Relaxed structures from a DFT study of the aqueous cleavage of the Sb-O bond of Sb(OH)2-OSb(OH)2 (a cluster model of the native oxide of a III-V compound of Sb) by HF; 3 further explicit waters

They can include metastable forms and fragments. Learned potentials proposed many of the starting structures.

The reactants' complex (1 F, 11 H, 8 O and 2 Sb atoms, singlet), relaxed in B3LYP-D4 in a continuum of water:
22
pbc="F F F"
O 1.999 -1.135 0.092
Sb 1.042 -2.083 1.583
O -0.282 -0.528 1.803
O -0.08 -3.057 0.255
Sb -1.193 -2.416 -1.267
O -2.204 -1.079 -0.063
O 0.161 -1.077 -1.927
F -3.296 0.795 -1.059
O 2.916 1.4 0.62
O -0.722 1.532 -1.903
O 0.256 1.942 0.675
H 2.416 -0.276 0.361
H -0.593 -0.461 2.722
H -2.827 -0.032 -0.62
H 0.895 -0.996 -1.261
H -1.603 -0.774 0.666
H 3.273 1.564 1.506
H 1.973 1.712 0.656
H -1.674 1.438 -1.708
H -0.409 0.596 -1.976
H -0.079 1.856 -0.25
H 0.029 1.08 1.096

The products' complex (1 F, 11 H, 8 O and 2 Sb atoms, singlet), relaxed in B3LYP-D4 in a continuum of water:
22
pbc="F F F"
O -2.673 1.442 0.742
Sb -1.35 0.475 1.927
O -1.29 -1.009 0.568
O 0.175 1.541 1.171
Sb -0.859 1.155 -2.827
O -0.355 -0.517 -1.883
O -2.624 1.44 -1.977
F 0.079 2.312 -1.445
O 0.662 -2.923 0.906
O 2.645 0.408 1.089
O 2.082 -1.42 -0.909
H -3.571 1.426 1.112
H -0.64 -1.717 0.812
H -0.775 -0.634 -0.981
H -2.625 1.38 -0.983
H 0.068 1.793 0.226
H 1.136 -2.893 1.751
H 1.255 -2.456 0.263
H 3.266 1.124 0.89
H 1.759 0.847 1.162
H 1.283 -1.048 -1.35
H 2.354 -0.726 -0.263

An intermediate (1 F, 11 H, 8 O and 2 Sb atoms, singlet), relaxed in B3LYP-D4 in a continuum of water:
22
pbc="F F F"
O 0.889 -1.175 -1.254
Sb 2.137 0.404 -1.114
O 1.529 1.333 -2.766
O 0.802 1.485 0.017
Sb -1.493 1.816 -0.194
O -1.487 -0.225 -0.298
O -0.964 2.139 -2.122
F -3.432 1.669 -0.919
O 1.388 -2.916 0.778
O -0.502 -1.315 2.067
O 1.067 0.836 2.597
H -0.033 -0.899 -1.016
H 0.586 1.626 -2.659
H -2.354 -0.552 -0.595
H -1.737 2.047 -2.703
H 0.958 1.333 0.996
H 1.096 -3.804 0.522
H 1.246 -2.352 -0.027
H 0.145 -1.969 1.716
H -0.926 -0.951 1.254
H 0.477 0.039 2.51
H 0.609 1.43 3.211

An intermediate (1 F, 11 H, 8 O and 2 Sb atoms, singlet), relaxed in B3LYP-D4 in a continuum of water:
22
pbc="F F F"
O 2.095 1.961 0.296
Sb 1.541 0.387 1.412
O 2.124 -0.927 -0.039
O -0.359 0.388 0.784
Sb -1.211 0.735 -0.996
O 0.004 -1.287 -1.655
O 0.408 1.602 -1.863
F -1.612 2.664 -0.337
O -1.486 -3.231 -0.491
O -1.552 -1.831 1.851
O 0.326 4.052 1.019
H 1.627 1.914 -0.575
H 2.524 -1.725 0.344
H -0.515 -2.054 -1.292
H 0.803 1.011 -2.525
H 0.836 -1.253 -1.11
H -1.017 -4.065 -0.338
H -1.553 -2.801 0.4
H -2.433 -1.597 2.177
H -1.163 -0.983 1.516
H 1.048 3.407 0.861
H -0.433 3.633 0.562

An intermediate (1 F, 11 H, 8 O and 2 Sb atoms, singlet), relaxed in B3LYP-D4 in a continuum of water:
22
pbc="F F F"
O 1.343 -1.302 -0.59
Sb 2.567 0.502 -0.441
O 1.93 1.124 -2.217
O 1.17 1.357 0.64
Sb -0.903 1.673 0.313
O -0.962 -0.304 -0.23
O -0.349 2.378 -1.521
F -2.895 1.773 -0.657
O 1.77 -2.485 1.717
O -3.283 -0.528 -1.831
O 1.185 -0.13 2.95
H 0.364 -0.979 -0.511
H 1.052 1.579 -2.112
H -1.739 -0.533 -0.789
H -1.146 2.497 -2.064
H 1.2 0.481 2.169
H 1.501 -1.862 0.239
H 1.108 -3.147 1.969
H 1.563 -1.681 2.261
H -3.318 0.383 -1.443
H -4.01 -1.012 -1.412
H 1.853 0.217 3.561
